Computed properties of CsNaGe2F6 (Pm)

CsNaGe2F6 was modelled from KGeF3 (P21/m; itself a constructed crystal) by replacing 50% of the K by Cs in an ordered pattern, then replacing K by Na.

Our DFT code relaxed the cell in HSE06, with our DFT code's soft PAW datasets, plane waves to 420 eV, Gaussian smearing of 0.02 eV, and energies, forces and stresses corrected to twice the k-points along each axis by r2SCAN's change. A copy was also relaxed with r2SCAN (our DFT code) and r2SCAN+D3(BJ)-ATM+SOC (our DFT code).

Computing times, on virtual CPUs of a shared AMD EPYC server
Method | k-points | One run
HSE06 (our DFT code) | 3×3×3 | 86 s on 1 CPU
r2SCAN (our DFT code) | 5×4×4 | 78 s on 1 CPU
r2SCAN+D3(BJ)-ATM+SOC (our DFT code) | 5×4×4 | 89 s on 2 CPUs
PBE0-1/3+SOC (our DFT code) | 3×3×3 | 3.7 min on 4 CPUs
HSE06+BSE (VASP) | 5×4×3 | not given
One run is the wall time to compute the 10-atom cell from scratch, at fixed geometry with those k-points, plus any analysis of its bands, orbitals and charges, which differs between methods. Semilocal runs correct the energies, forces and stresses of HSE06 (our DFT code) and PBE0-1/3+SOC (our DFT code) for a coarse k-mesh, and a single run's time leaves them out. The time of a method with +BSE in its name includes its semilocal bands and screening, but not the run whose gap it borrows.

An atom moved by 2.1 Å as the cell relaxed, so its bonds may not be those that it was built with. The HSE06 k-mesh is coarse, which can put its gap about 0.05 eV off.

The crystal is monoclinic (Pm). Its primitive cell in POSCAR format:
CsNaGe2F6
1.0
5.2389 0 -0.5183
0 6.521 0
-2.8474 0 7.5245
F Cs Na Ge
6 1 1 2
Direct
0.7194 0.25 0.9118
0.2561 0.75 0.2982
0.2702 0.047 0.667
0.7035 0.9488 0.3127
0.7035 0.5512 0.3127
0.2702 0.453 0.667
0.1791 0.25 0.3004
0.0931 0.75 0.5245
0.3425 0.25 0.8439
0.4625 0.75 0.162

Method | Band gap (eV) | Formation energy (eV/atom) | Volume per atom (Å³) | Harmonic-mean electron mass (m_e)
HSE06 | 5.16 | −2.495 | 24.74 | n/a
r2SCAN | 4.25 | −2.571 | 23.17 | 1.001
r2SCAN+D3(BJ)-ATM+SOC | 4.19 | −2.574 | 22.31 | 0.977

In HSE06 the gap is direct. Local-orbital LDA in the program CP2K disagrees on the volume per atom, giving 20.18 Å³. N12 in the program VASP disagrees on the harmonic-mean electron mass, giving 1.261 m_e. LDA in the program GPAW has no result, as its relaxation didn't settle in 14 steps. Excitons were added by the Bethe-Salpeter equation (HSE06+BSE, in VASP), on PBEsol bands moved rigidly to the gap of HSE06. In tests, such excitons' binding energies lay up to 35% above those of published calculations. The ions are held still. In a polar crystal their screening weakens the real binding, at times severalfold if it is well under 1 eV. The equation's k-mesh and limited bands can put its refractive index 5% off, or 10% near the absorption edge. HSE06's gap is often 1 to 3 eV too narrow in a wide-gap crystal, and about 1 eV in a thin film, which puts the excitons too low by as much, and an index up to 15% too high. In HSE06+BSE, the lowest direct exciton's binding energy is 1.89 eV, the lowest bright exciton's energy is 3.27 eV and the mean refractive index at 589 nm is 1.65. The binding energy counts from the smallest direct gap, and that exciton is bright.

At 0 K, HSE06 finds no imaginary vibration at the zone centre.